Relaxed structures from a DFT study of interstitial H near the interface of SiO2 on the polar faces of 4H-SiC

They can include metastable forms and reference structures, such as a clean host or a free molecule. Learned potentials proposed many of the starting structures, and made any amorphous part.

A periodic cell (C91H9O63Si120, net moment 1 μB), relaxed in r2SCAN:
283
Lattice="11.0972 0 0 -0.4268 11.089 0 -0.8096 0.6209 25.9901" pbc="T T T"
C 4.062 4.633 0.501
C 4.932 1.632 0.641
C 3.172 7.622 0.622
C 7.961 1.038 0.729
C 0.973 5.298 0.721
C 6.159 6.86 0.694
C 8.277 9.024 0.695
C 10.851 0.108 0.756
C 1.886 2.379 0.752
C 10.014 3.049 0.778
C 7.033 3.887 0.771
C 9.184 6.064 0.808
C 0.184 8.286 0.796
C 5.304 9.813 0.777
C 2.318 10.557 0.751
Si 3.626 2.896 1.228
Si 2.755 5.85 1.164
Si 6.596 2.172 1.341
Si 5.739 5.127 1.288
Si 7.854 7.318 1.346
Si 4.878 8.082 1.327
Si 1.896 8.815 1.336
Si 7.034 10.318 1.263
Si 1.46 0.658 1.372
Si 0.606 3.576 1.376
Si 8.738 4.315 1.383
Si -0.225 6.582 1.428
Si 9.984 9.496 1.37
Si 4.034 11.04 1.355
Si 9.634 1.362 1.487
C 2.751 5.84 3.12
C 6.595 2.148 3.229
C 3.621 2.896 3.157
C 5.729 5.109 3.189
C 7.876 7.316 3.229
C 4.879 8.069 3.211
C 1.906 8.802 3.225
C 7.035 10.309 3.185
C 4.035 11.033 3.235
C 1.469 0.665 3.253
C 9.603 1.385 3.323
C 0.62 3.606 3.255
C 8.736 4.354 3.256
C -0.221 6.569 3.282
C 10.001 9.518 3.252
Si 5.311 3.384 3.836
Si 2.341 4.123 3.815
Si 7.439 5.591 3.849
Si 4.449 6.338 3.819
Si 1.498 7.069 3.845
Si 6.592 8.568 3.832
Si 6.172 0.426 3.854
Si 3.185 1.176 3.85
Si 0.211 1.893 3.914
Si 8.3 2.63 3.883
Si 10.446 4.841 3.885
Si 9.583 7.801 3.883
Si 3.607 9.304 3.859
Si 0.62 10.023 3.874
Si 8.727 10.748 3.892
C 6.171 0.415 5.748
C 5.314 3.378 5.738
C 2.344 4.123 5.729
C 7.443 5.593 5.742
C 4.455 6.34 5.725
C 1.494 7.07 5.743
C 6.591 8.563 5.733
C 3.185 1.17 5.754
C 0.202 1.895 5.789
C 8.299 2.63 5.764
C 10.443 4.848 5.765
C 9.585 7.805 5.766
C 3.608 9.301 5.755
C 0.622 10.027 5.769
C 8.725 10.753 5.774
Si 1.482 0.666 6.399
Si 9.58 1.394 6.384
Si 6.588 2.136 6.372
Si 3.614 2.891 6.382
Si 0.64 3.627 6.377
Si 8.729 4.359 6.37
Si 5.73 5.109 6.359
Si 2.763 5.841 6.38
Si -0.216 6.576 6.37
Si 7.866 7.325 6.362
Si 4.885 8.064 6.369
Si 1.908 8.795 6.385
Si 10.011 9.53 6.397
Si 7.016 10.276 6.393
Si 4.038 11.023 6.386
C 8.732 4.358 8.249
C 5.727 5.111 8.244
C -0.212 6.582 8.247
C 7.863 7.332 8.239
C 1.48 0.67 8.29
C 9.579 1.392 8.257
C 6.586 2.128 8.255
C 3.614 2.886 8.282
C 0.643 3.63 8.255
C 2.76 5.841 8.28
C 4.887 8.063 8.266
C 1.907 8.794 8.276
C 10.012 9.535 8.282
C 7.016 10.28 8.286
C 4.036 11.02 8.284
Si 6.994 3.859 8.84
Si 9.163 6.114 8.831
Si 7.876 0.918 8.917
Si 4.887 1.652 8.929
Si 1.909 2.402 8.92
Si 10.04 3.107 8.853
Si 4.034 4.608 8.921
Si 1.053 5.347 8.913
Si 6.165 6.831 8.892
Si 3.189 7.565 8.919
Si 0.199 8.301 8.904
Si 8.297 9.046 8.907
Si 5.31 9.783 8.924
Si 2.332 10.521 8.912
Si -0.664 11.266 8.91
C 10.049 3.097 10.716
C 6.987 3.851 10.693
C 9.162 6.121 10.681
C 7.882 0.922 10.83
C 1.893 2.421 10.821
C 4.038 4.61 10.83
C 1.051 5.345 10.826
C 6.166 6.829 10.791
C 3.193 7.566 10.827
C 0.193 8.295 10.797
C 8.296 9.045 10.803
C 5.312 9.781 10.83
C 2.323 10.511 10.798
C -0.671 11.273 10.803
C 4.908 1.656 10.85
Si 8.733 4.357 11.113
Si 1.47 0.675 11.419
Si 5.771 5.092 11.399
Si -0.258 6.563 11.408
Si 7.881 7.3 11.398
Si 1.896 8.795 11.429
Si 10.013 9.543 11.406
Si 7.021 10.279 11.448
Si 9.589 1.426 11.46
Si 6.616 2.167 11.459
Si 3.6 2.893 11.514
Si 0.599 3.627 11.465
Si 2.764 5.843 11.464
Si 4.902 8.059 11.472
Si 4.021 11.001 11.491
H 3.226 1.195 12.124
C 8.739 4.34 12.838
C 1.454 0.672 13.289
C 5.817 5.082 13.282
C -0.286 6.535 13.311
C 7.9 7.272 13.296
C 1.878 8.797 13.306
C 10.015 9.557 13.278
C 7.024 10.279 13.339
C 9.581 1.454 13.442
C 6.619 2.177 13.394
C 0.564 3.627 13.422
C 2.781 5.862 13.372
C 4.92 8.051 13.417
C 4.035 10.963 13.432
C 3.586 2.943 13.503
Si 7.637 5.44 13.812
Si 8.355 2.881 13.896
Si 10.195 4.795 13.867
Si 4.554 6.297 13.937
Si 1.42 7.074 13.911
Si 9.594 7.815 13.863
Si 0.614 10.04 13.906
Si 8.73 10.778 13.943
Si 6.177 0.426 13.981
Si 3.165 1.147 13.973
Si 0.219 1.878 14.013
Si 5.354 3.417 13.984
Si 6.662 8.527 13.977
Si 2.243 4.203 14.063
Si 3.559 9.208 14.05
C 8.719 4.409 15.164
H 1.26 7.149 15.359
O 9.536 7.949 15.495
O 6.068 0.439 15.598
O 2.958 1.024 15.61
O 5.531 3.627 15.616
O 4.787 6.16 15.568
O 6.987 8.568 15.612
O 0.669 10.211 15.553
O 8.735 10.523 15.577
O 0.428 1.663 15.674
O 1.976 4.49 15.679
O 3.324 8.934 15.667
Si 8.485 9.012 16.147
Si 1.532 0.546 16.238
H 8.698 4.45 16.25
Si 5.186 4.914 16.539
H 10.402 1.755 17.11
Si 2.394 5.131 17.116
O 2.441 6.747 17.119
Si 3.079 8.242 17.13
Si 6.222 0.751 17.16
O 7.447 1.79 17.326
O 3.875 4.559 17.418
O 6.27 5.29 17.672
O 8.753 8.965 17.715
O 4.883 1.458 17.757
O 4.544 8.177 17.798
O 1.224 11.508 17.84
O 6.079 10.408 17.88
O 10.013 1.531 17.968
O 2.093 9.107 18.081
O 1.497 4.578 18.345
Si 8.604 2.158 18.394
O 8.723 3.78 18.524
Si 5.577 9.067 18.648
O 8.95 6.487 18.707
Si 8.39 7.992 18.95
Si 1.478 10.329 18.952
O 6.778 8.068 19.059
Si 4.556 2.216 19.157
O 2.993 2.599 19.295
Si 5.882 5.043 19.268
O 5.489 3.486 19.425
Si 8.703 5.082 19.492
Si 1.881 3.7 19.668
H 4.83 5.935 19.745
O 0.061 10.02 19.654
O 8.152 1.458 19.784
O 4.846 9.552 19.991
O 7.229 5.235 20.148
O 0.527 2.994 20.21
O 2.502 10.673 20.182
O 4.972 1.162 20.302
O 9.046 8.593 20.286
O 9.804 4.874 20.649
Si 4.056 10.765 20.682
Si 10.09 9.7 20.823
O 2.434 4.652 20.889
Si 8.665 1.172 21.284
Si -0.518 3.607 21.303
O 9.253 10.995 21.316
O 9.515 2.483 21.735
O 1.052 6.705 21.753
O -0.229 9.035 22.08
O 7.348 0.933 22.217
Si 1.65 5.255 22.181
O 4.518 10.666 22.233
O 0.407 4.226 22.505
Si 0.194 7.643 22.757
Si 5.622 11.523 23.073
O 9.965 6.8 23.199
O 2.531 5.521 23.513
O 5.221 1.573 23.835
O 1.141 7.918 24.049
O 8.834 4.461 24.095
O 4.102 3.701 24.218
O 9.77 2.033 24.314
O 5.083 5.987 24.309
O 3.937 8.179 24.265
O 6.679 8.245 24.273
O 2.39 10.115 24.33
O 8.709 10.376 24.328
O 6.16 10.652 24.31
O 0 11.234 24.327
O 2.62 1.582 24.362
Si 9.591 5.878 24.467
Si 3.679 5.178 24.606
Si 4.072 2.205 24.748
Si 5.323 7.511 24.816
Si 2.443 8.56 24.763
Si 7.317 9.669 24.833
Si 1.5 11.317 24.898
Si 9.634 11.625 24.882
Si 8.8 3.122 25.04
O 7.448 2.139 25.32
O -0.092 5.664 25.28
O 8.55 6.765 25.349
H 0.995 3.012 25.647
H 6.255 4.496 25.666
H -0.645 8.86 25.69
H 4.462 10.444 25.674

A periodic cell (C91H9O63Si120, net moment 1 μB), relaxed in r2SCAN:
283
Lattice="11.0972 0 0 -0.4268 11.089 0 -0.8096 0.6209 25.9901" pbc="T T T"
C 4.069 4.623 0.501
C 4.938 1.624 0.638
C 3.178 7.613 0.617
C 10.859 0.099 0.75
C 7.969 1.029 0.723
C 1.894 2.371 0.749
C 0.979 5.29 0.718
C 6.166 6.851 0.689
C 8.284 9.015 0.688
C 2.324 10.548 0.746
C 10.022 3.04 0.774
C 7.041 3.878 0.765
C 9.191 6.055 0.803
C 0.19 8.277 0.79
C 5.311 9.804 0.771
Si 3.633 2.887 1.227
Si 2.761 5.841 1.163
Si 6.604 2.163 1.335
Si 5.747 5.118 1.285
Si 7.861 7.309 1.341
Si 4.885 8.072 1.321
Si 1.902 8.806 1.33
Si 7.041 10.309 1.257
Si 4.04 11.03 1.349
Si 1.467 0.649 1.367
Si 0.614 3.568 1.373
Si 8.746 4.306 1.378
Si -0.218 6.574 1.425
Si 9.991 9.487 1.364
Si 9.642 1.352 1.481
C 2.758 5.83 3.119
C 1.477 0.656 3.249
C 6.604 2.139 3.223
C 3.628 2.886 3.155
C 5.737 5.099 3.186
C 7.883 7.307 3.224
C 4.887 8.058 3.204
C 1.911 8.792 3.219
C 10.008 9.509 3.247
C 7.043 10.299 3.178
C 4.042 11.023 3.229
C 9.613 1.375 3.316
C 0.628 3.598 3.253
C 8.745 4.346 3.251
C -0.214 6.56 3.279
Si 6.181 0.415 3.845
Si 3.193 1.166 3.846
Si 5.318 3.374 3.833
Si 2.35 4.113 3.816
Si 7.446 5.582 3.845
Si 4.456 6.327 3.815
Si 1.504 7.06 3.843
Si 6.599 8.559 3.825
Si 3.614 9.291 3.849
Si 0.22 1.884 3.91
Si 8.311 2.621 3.874
Si 10.454 4.832 3.883
Si 9.589 7.793 3.878
Si 0.627 10.014 3.87
Si 8.735 10.739 3.886
C 6.181 0.403 5.736
C 5.323 3.366 5.736
C 2.354 4.111 5.733
C 7.449 5.584 5.739
C 4.461 6.328 5.72
C 1.5 7.061 5.741
C 6.597 8.553 5.727
C 3.614 9.283 5.741
C 3.195 1.159 5.751
C 0.212 1.887 5.786
C 8.314 2.622 5.752
C 10.452 4.839 5.763
C 9.591 7.798 5.762
C 0.63 10.019 5.766
C 8.733 10.745 5.769
Si 1.492 0.659 6.397
Si 9.592 1.386 6.378
Si 6.607 2.125 6.354
Si 3.625 2.877 6.388
Si 0.648 3.618 6.38
Si 8.737 4.351 6.366
Si 5.736 5.097 6.357
Si 2.769 5.832 6.38
Si -0.211 6.57 6.366
Si 7.871 7.316 6.357
Si 4.891 8.051 6.362
Si 1.915 8.786 6.382
Si 10.018 9.522 6.393
Si 7.025 10.266 6.385
Si 4.047 11.002 6.365
C 6.614 2.114 8.227
C 8.737 4.351 8.245
C 5.729 5.097 8.244
C -0.211 6.579 8.241
C 7.865 7.324 8.234
C 1.492 0.666 8.29
C 9.595 1.386 8.252
C 3.637 2.862 8.304
C 0.655 3.622 8.261
C 2.763 5.83 8.281
C 4.892 8.045 8.259
C 1.913 8.789 8.275
C 10.018 9.531 8.278
C 7.025 10.269 8.279
C 4.047 10.987 8.251
Si 6.997 3.845 8.833
Si 9.165 6.109 8.827
Si 7.897 0.906 8.907
Si 4.934 1.601 8.876
Si 1.922 2.396 8.932
Si 10.045 3.103 8.855
Si 4.035 4.596 8.928
Si 1.051 5.347 8.912
Si 6.168 6.816 8.889
Si 3.191 7.558 8.92
Si 0.202 8.297 8.901
Si 8.305 9.037 8.901
Si 5.321 9.76 8.911
Si 2.344 10.517 8.908
Si -0.65 11.261 8.908
C 10.031 3.104 10.717
C 6.972 3.837 10.688
C 9.153 6.12 10.678
C 7.92 0.904 10.821
C 5.064 1.47 10.758
C 1.854 2.411 10.833
C 4.027 4.664 10.834
C 1.027 5.366 10.818
C 6.166 6.812 10.788
C 3.183 7.588 10.827
C 0.192 8.303 10.794
C 8.302 9.038 10.798
C 5.33 9.741 10.819
C 2.338 10.535 10.801
C -0.651 11.274 10.802
H 4.311 2.197 11.055
Si 8.717 4.358 11.111
Si 1.48 0.678 11.423
Si 6.663 2.142 11.446
Si 5.764 5.083 11.405
Si -0.272 6.575 11.407
Si 7.876 7.297 11.395
Si 1.891 8.814 11.425
Si 10.014 9.547 11.403
Si 7.03 10.269 11.441
Si 9.607 1.425 11.457
Si 0.572 3.655 11.487
Si 2.727 5.88 11.49
Si 4.903 8.039 11.468
Si 4.047 10.938 11.473
Si 3.149 3.335 11.78
C 8.718 4.352 12.837
C 1.469 0.694 13.28
C 5.794 5.088 13.283
C -0.3 6.548 13.314
C 7.887 7.279 13.294
C 1.866 8.82 13.301
C 10.006 9.569 13.274
C 7.014 10.286 13.332
C 9.575 1.46 13.441
C 6.606 2.181 13.38
C 0.522 3.644 13.446
C 2.762 5.904 13.409
C 4.911 8.064 13.413
C 4.017 10.992 13.395
C 3.551 2.951 13.584
Si 7.614 5.448 13.813
Si 8.342 2.89 13.893
Si 10.165 4.81 13.877
Si 4.538 6.317 13.947
Si 1.398 7.109 13.929
Si 9.581 7.827 13.862
Si 0.604 10.06 13.9
Si 8.719 10.787 13.94
Si 6.162 0.435 13.968
Si 3.154 1.148 13.983
Si 0.21 1.888 14.015
Si 5.343 3.423 13.986
Si 6.651 8.536 13.973
Si 3.548 9.227 14.038
Si 2.189 4.244 14.094
C 8.687 4.422 15.165
H 1.218 7.208 15.373
O 9.521 7.96 15.494
O 0.647 10.218 15.549
O 6.047 0.448 15.585
O 2.958 0.995 15.613
O 5.534 3.637 15.616
O 4.79 6.175 15.573
O 6.973 8.579 15.608
O 8.72 10.534 15.574
O 0.431 1.671 15.673
O 1.891 4.545 15.706
O 3.322 8.958 15.657
Si 8.471 9.024 16.145
Si 1.522 0.546 16.24
H 8.661 4.462 16.25
Si 5.172 4.921 16.538
Si 6.213 0.762 17.148
H 10.399 1.774 17.106
Si 2.37 5.162 17.13
O 2.44 6.775 17.123
Si 3.081 8.267 17.121
O 7.44 1.798 17.316
O 3.849 4.562 17.394
O 6.249 5.299 17.677
O 8.742 8.974 17.713
O 1.636 0.431 17.843
O 4.877 1.468 17.753
O 4.548 8.194 17.782
O 6.078 10.422 17.871
O 10.007 1.546 17.962
O 2.101 9.134 18.076
Si 8.595 2.166 18.388
O 1.495 4.619 18.378
O 8.706 3.788 18.525
Si 5.574 9.083 18.641
O 8.937 6.493 18.706
Si 8.381 8 18.949
Si 1.473 10.342 18.953
O 6.77 8.082 19.062
Si 4.545 2.225 19.153
O 2.981 2.607 19.284
Si 5.867 5.053 19.273
O 5.472 3.497 19.424
Si 8.69 5.089 19.493
Si 1.879 3.711 19.678
H 4.814 5.945 19.749
O 0.057 10.019 19.65
O 8.148 1.458 19.777
O 4.833 9.567 19.978
O 7.216 5.245 20.15
O 0.521 3.005 20.213
O 2.49 10.688 20.188
O 4.96 1.175 20.301
O 9.04 8.598 20.284
O 9.792 4.881 20.649
Si 4.047 10.777 20.679
Si 10.087 9.701 20.821
O 2.442 4.64 20.911
Si 8.662 1.175 21.277
Si -0.528 3.615 21.303
O 9.254 11 21.311
O 9.507 2.489 21.729
O 1.057 6.704 21.754
O -0.231 9.033 22.076
O 7.347 0.932 22.21
Si 1.648 5.253 22.191
O 4.516 10.67 22.227
O 0.396 4.232 22.508
Si 0.195 7.643 22.754
Si 5.624 11.52 23.069
O 9.968 6.798 23.197
O 2.523 5.52 23.526
O 5.228 1.568 23.837
O 1.141 7.92 24.046
O 8.841 4.454 24.091
O 4.099 3.694 24.212
O 9.779 2.025 24.308
O 5.086 5.977 24.305
O 3.942 8.169 24.259
O 6.683 8.236 24.267
O 2.401 10.108 24.327
O 8.714 10.368 24.321
O 6.165 10.642 24.3
O 0.007 11.223 24.322
O 2.624 1.574 24.357
Si 9.598 5.872 24.463
Si 3.681 5.17 24.608
Si 4.075 2.199 24.745
Si 5.328 7.502 24.811
Si 2.449 8.552 24.759
Si 7.323 9.66 24.825
Si 1.506 11.308 24.894
Si 9.641 11.616 24.876
Si 8.81 3.114 25.035
O 7.458 2.13 25.315
O -0.086 5.658 25.277
O 8.555 6.758 25.345
H 1.003 3.004 25.644
H 6.263 4.488 25.661
H -0.64 8.849 25.685
H 4.468 10.435 25.668

A periodic cell (C91H9O63Si120, charge +1), relaxed in r2SCAN:
283
Lattice="11.0972 0 0 -0.4268 11.089 0 -0.8096 0.6209 25.9901" pbc="T T T"
C 4.063 4.63 0.493
C 4.931 1.629 0.631
C 3.173 7.619 0.612
C 10.851 0.103 0.746
C 7.963 1.033 0.717
C 1.886 2.376 0.742
C 0.973 5.295 0.712
C 6.161 6.857 0.683
C 8.279 9.018 0.686
C 2.318 10.553 0.74
C 10.014 3.044 0.77
C 7.035 3.884 0.76
C 9.185 6.061 0.8
C 0.184 8.281 0.788
C 5.305 9.809 0.766
Si 2.755 5.849 1.149
Si 3.626 2.894 1.21
Si 7.037 10.312 1.245
Si 6.597 2.168 1.321
Si 5.74 5.126 1.272
Si 7.856 7.314 1.335
Si 4.88 8.077 1.311
Si 1.896 8.811 1.321
Si 4.034 11.035 1.336
Si 1.458 0.653 1.355
Si 0.605 3.572 1.362
Si 8.74 4.312 1.369
Si -0.224 6.579 1.419
Si 9.984 9.492 1.358
Si 9.636 1.356 1.473
C 3.62 2.894 3.145
C 2.752 5.84 3.111
C 1.468 0.661 3.242
C 6.599 2.145 3.215
C 0.618 3.603 3.246
C 8.739 4.353 3.247
C 5.732 5.108 3.178
C 7.878 7.313 3.223
C 4.882 8.063 3.201
C 1.904 8.798 3.216
C 10.002 9.514 3.246
C 7.038 10.303 3.173
C 4.036 11.027 3.222
C 9.606 1.38 3.313
C -0.219 6.566 3.277
Si 6.177 0.419 3.826
Si 3.183 1.171 3.823
Si 5.313 3.385 3.808
Si 2.337 4.125 3.793
Si 7.441 5.589 3.838
Si 4.45 6.334 3.805
Si 1.498 7.066 3.836
Si 6.594 8.564 3.819
Si 3.607 9.293 3.835
Si 0.213 1.889 3.902
Si 8.308 2.628 3.859
Si 10.447 4.839 3.876
Si 9.584 7.798 3.875
Si 0.62 10.02 3.863
Si 8.729 10.744 3.88
C 6.176 0.41 5.728
C 3.184 1.166 5.734
C 8.316 2.631 5.745
C 5.317 3.378 5.718
C 2.335 4.13 5.712
C 7.444 5.59 5.738
C 4.456 6.336 5.72
C 1.495 7.068 5.741
C 6.592 8.559 5.727
C 3.606 9.283 5.736
C 0.205 1.892 5.785
C 10.446 4.845 5.762
C 9.587 7.802 5.763
C 0.624 10.025 5.766
C 8.727 10.75 5.769
Si 6.613 2.14 6.303
Si 3.6 2.902 6.315
Si 5.733 5.11 6.349
Si 4.035 10.998 6.316
Si 1.481 0.662 6.392
Si 9.586 1.388 6.376
Si 0.638 3.624 6.373
Si 8.733 4.361 6.363
Si 2.764 5.843 6.375
Si -0.215 6.574 6.366
Si 7.868 7.323 6.356
Si 4.889 8.057 6.362
Si 1.905 8.791 6.38
Si 10.012 9.526 6.391
Si 7.021 10.269 6.382
C 6.618 2.133 8.216
C 3.609 2.892 8.241
C 8.734 4.354 8.246
C 5.727 5.109 8.243
C -0.21 6.579 8.247
C 7.863 7.329 8.237
C 4.035 10.992 8.243
C 1.483 0.669 8.292
C 9.58 1.39 8.255
C 0.651 3.624 8.26
C 2.763 5.833 8.282
C 4.887 8.062 8.265
C 1.911 8.795 8.278
C 10.013 9.534 8.281
C 7.016 10.277 8.283
Si 4.91 1.638 8.518
Si 6.998 3.871 8.839
Si 9.164 6.113 8.832
Si 7.887 0.904 8.918
Si 1.908 2.395 8.932
Si 10.042 3.105 8.856
Si 4.04 4.61 8.927
Si 1.053 5.345 8.917
Si 6.166 6.831 8.894
Si 3.189 7.562 8.923
Si 0.198 8.298 8.906
Si 8.3 9.041 8.908
Si 5.32 9.774 8.926
Si 2.324 10.519 8.919
Si -0.663 11.262 8.913
H 4.448 1.796 10.13
C 10.049 3.095 10.719
C 6.977 3.842 10.692
C 9.157 6.118 10.683
C 7.868 0.926 10.831
C 4.031 4.597 10.845
C 1.047 5.343 10.829
C 6.161 6.827 10.794
C 3.189 7.565 10.831
C 0.189 8.296 10.798
C 8.29 9.047 10.804
C 5.3 9.789 10.836
C 2.33 10.526 10.812
C -0.668 11.276 10.807
C 1.918 2.413 10.85
Si 8.732 4.355 11.12
C 4.852 1.656 11.153
Si 1.47 0.676 11.432
Si 5.766 5.092 11.412
Si -0.263 6.562 11.413
Si 7.878 7.299 11.404
Si 1.889 8.794 11.437
Si 10.01 9.543 11.412
Si 9.587 1.427 11.47
Si 6.636 2.181 11.506
Si 0.596 3.626 11.475
Si 2.754 5.847 11.477
Si 4.896 8.054 11.482
Si 7.016 10.279 11.458
Si 3.548 2.952 11.643
Si 4.001 10.948 11.565
C 8.728 4.335 12.844
C 1.476 0.679 13.288
C 5.808 5.077 13.292
C -0.293 6.536 13.315
C 7.894 7.271 13.3
C 1.871 8.797 13.311
C 10.01 9.559 13.28
C 7.014 10.279 13.345
C 9.579 1.452 13.447
C 6.619 2.177 13.427
C 0.555 3.628 13.428
C 2.772 5.859 13.384
C 4.911 8.052 13.424
C 4.009 10.962 13.461
C 3.558 2.94 13.56
Si 7.631 5.439 13.822
Si 8.358 2.882 13.92
Si 10.187 4.797 13.872
Si 1.41 7.076 13.922
Si 9.588 7.817 13.871
Si 0.61 10.045 13.911
Si 6.168 0.419 14.007
Si 3.152 1.141 14.018
Si 0.22 1.875 14.017
Si 5.348 3.421 14.019
Si 4.545 6.297 13.951
Si 6.655 8.524 13.986
Si 8.724 10.776 13.953
Si 2.217 4.212 14.103
Si 3.545 9.201 14.076
C 8.719 4.414 15.172
H 1.251 7.153 15.369
O 9.528 7.95 15.5
O 6.052 0.426 15.616
O 2.945 1.012 15.641
O 5.531 3.639 15.641
O 4.778 6.164 15.578
O 6.979 8.565 15.616
O 0.653 10.213 15.556
O 8.725 10.52 15.582
O 0.424 1.663 15.673
O 1.931 4.509 15.702
O 3.308 8.923 15.682
Si 8.476 9.01 16.16
Si 1.511 0.541 16.261
H 8.702 4.459 16.258
Si 5.171 4.925 16.564
H 10.401 1.792 17.126
Si 2.369 5.138 17.144
O 2.42 6.752 17.137
Si 6.218 0.745 17.181
Si 3.068 8.242 17.154
O 7.445 1.782 17.324
O 3.851 4.561 17.421
O 6.249 5.306 17.696
O 8.74 8.961 17.726
O 4.88 1.454 17.771
O 4.537 8.171 17.806
O 6.075 10.4 17.893
O 1.2 11.508 17.858
O 10.009 1.542 17.973
O 2.088 9.118 18.095
Si 8.595 2.161 18.4
O 1.478 4.576 18.367
O 8.704 3.784 18.523
O 8.938 6.486 18.713
Si 5.567 9.062 18.664
Si 8.378 7.989 18.965
Si 1.463 10.331 18.972
O 6.767 8.064 19.075
Si 4.549 2.214 19.171
O 2.984 2.595 19.295
Si 5.873 5.045 19.295
O 5.479 3.487 19.431
Si 8.695 5.081 19.499
Si 1.872 3.69 19.683
O 0.044 10.014 19.66
O 8.143 1.455 19.785
H 4.819 5.932 19.776
O 4.823 9.55 19.996
O 0.521 2.98 20.227
O 7.225 5.232 20.165
O 2.484 10.679 20.201
O 4.96 1.161 20.317
O 9.033 8.591 20.299
O 9.804 4.87 20.646
Si 4.04 10.764 20.694
Si 10.077 9.699 20.833
O 2.43 4.642 20.9
Si 8.656 1.172 21.286
Si -0.527 3.603 21.311
O 9.245 10.997 21.323
O 9.499 2.486 21.74
O 1.049 6.705 21.75
O -0.234 9.038 22.087
O 7.34 0.928 22.218
Si 1.641 5.254 22.183
O 4.509 10.659 22.242
O 0.396 4.23 22.512
Si 0.19 7.643 22.753
Si 5.617 11.518 23.072
O 9.961 6.799 23.193
O 2.523 5.526 23.515
O 5.223 1.57 23.836
O 1.136 7.916 24.048
O 8.828 4.46 24.09
O 4.096 3.699 24.209
O 9.775 2.031 24.309
O 5.085 5.981 24.302
O 3.938 8.174 24.256
O 6.682 8.24 24.262
O 2.394 10.111 24.321
O 8.709 10.371 24.319
O 6.158 10.648 24.313
O 0 11.226 24.318
O 2.615 1.581 24.354
Si 9.59 5.876 24.457
Si 3.678 5.177 24.594
Si 4.068 2.204 24.735
Si 2.443 8.555 24.75
Si 5.325 7.507 24.801
Si 7.319 9.663 24.82
Si 1.499 11.312 24.884
Si 9.634 11.62 24.868
Si 8.801 3.119 25.028
O 7.451 2.133 25.311
O -0.095 5.657 25.275
O 8.553 6.766 25.344
H 0.993 3.009 25.636
H 6.258 4.496 25.655
H -0.647 8.854 25.682
H 4.463 10.438 25.664
